Relaxed point defects in Rh3Zr (Pm-3m)

Each is one defect in a periodic cell, named by the atoms that it adds and removes. Nearby atoms may have rearranged, and its site needn't be the most stable one. Unless it was free, the lattice is the bulk crystal's, which may come from another functional.

One Zr vacancy (Rh36Zr11), relaxed in r2SCAN:
47
Lattice="3.9295 7.859 3.9295 3.9295 3.9295 -7.859 -7.859 3.9295 3.9295" pbc="T T T"
Rh 2.025 3.93 -5.955
Rh 3.929 5.842 -5.951
Zr 3.953 7.859 -3.953
Rh 1.965 1.965 -3.93
Zr 0.004 3.93 -3.933
Rh -2.018 5.946 -3.927
Rh 1.972 5.895 -3.937
Zr 0.012 7.857 -3.932
Rh 5.951 9.876 -3.929
Rh -1.965 3.93 -1.965
Rh 1.964 3.927 -1.96
Rh -3.927 5.946 -2.018
Rh -0.003 5.9 -1.966
Rh 3.93 5.894 -1.965
Rh -2.023 7.861 -2.023
Rh 1.976 7.859 -1.976
Rh -0.005 9.815 -1.962
Rh 3.937 9.823 -1.972
Rh 1.96 11.791 -1.964
Rh -0.003 1.913 -1.912
Rh -1.912 1.913 -0.003
Zr -3.933 3.93 0.004
Zr -0.001 3.945 -0.001
Rh -1.966 5.9 -0.003
Rh 1.962 5.903 0.005
Zr -3.932 7.857 0.012
Zr 0 7.859 0
Zr 3.932 7.861 -0.012
Rh -1.962 9.815 -0.005
Rh 1.966 9.818 0.003
Zr 0.001 11.773 0.001
Rh -3.93 1.965 1.965
Rh -5.955 3.93 2.025
Rh -1.96 3.927 1.964
Rh 1.965 3.93 1.965
Rh -3.937 5.895 1.972
Rh 0.005 5.903 1.962
Rh -1.976 7.859 1.976
Rh 2.023 7.857 2.023
Rh 0.003 9.818 1.966
Rh -1.964 11.791 1.96
Rh -5.951 5.842 3.929
Rh -1.965 5.894 3.93
Zr -0.012 7.861 3.932
Rh -1.972 9.823 3.937
Zr -3.953 7.859 3.953
Rh -3.929 9.876 5.951

One Rh vacancy (Rh35Zr12), relaxed in r2SCAN:
47
Lattice="3.9295 7.859 3.9295 3.9295 3.9295 -7.859 -7.859 3.9295 3.9295" pbc="T T T"
Zr 3.926 3.975 -7.81
Zr 3.933 7.813 -3.978
Rh -1.966 5.901 -3.925
Rh 1.936 5.892 -3.946
Zr 0 7.859 -3.93
Rh 5.894 9.824 -3.93
Rh -1.963 3.931 -1.957
Rh 1.965 3.93 -1.965
Rh -3.931 5.92 -1.962
Rh 3.932 5.896 -1.989
Rh -1.939 7.88 -1.96
Rh 1.979 7.861 -1.971
Rh 0 9.826 -1.96
Rh 3.932 9.809 -1.981
Rh -1.935 11.768 -1.963
Rh 1.965 11.789 -1.965
Rh 5.864 11.809 -1.967
Rh -0.002 1.963 -1.941
Rh 0.004 5.88 -1.947
Zr 0.002 3.887 0.041
Rh -1.965 5.894 0
Rh 1.972 5.888 0.002
Zr 0.02 7.841 0.009
Zr -3.931 7.901 -0.041
Zr 3.93 7.859 0
Rh -1.925 9.824 -0.012
Rh 1.968 9.823 -0.002
Rh 5.887 9.83 -0.002
Zr 0.014 11.805 0.014
Zr 3.915 11.779 0.012
Rh -3.933 5.908 1.947
Rh -1.991 3.908 1.96
Rh 0.002 5.868 1.962
Rh -1.966 7.858 1.957
Rh 1.971 7.855 1.971
Rh 0 9.824 1.965
Rh -1.971 11.792 1.959
Rh -5.865 5.896 3.946
Rh -1.963 5.888 3.925
Zr -0.014 7.842 3.915
Zr -3.915 7.868 3.917
Rh -1.968 9.825 3.932
Rh 1.925 9.823 3.942
Zr -0.02 11.806 3.92
Rh -3.932 9.838 5.91
Rh 0 9.821 5.89
Rh -1.979 11.786 5.9
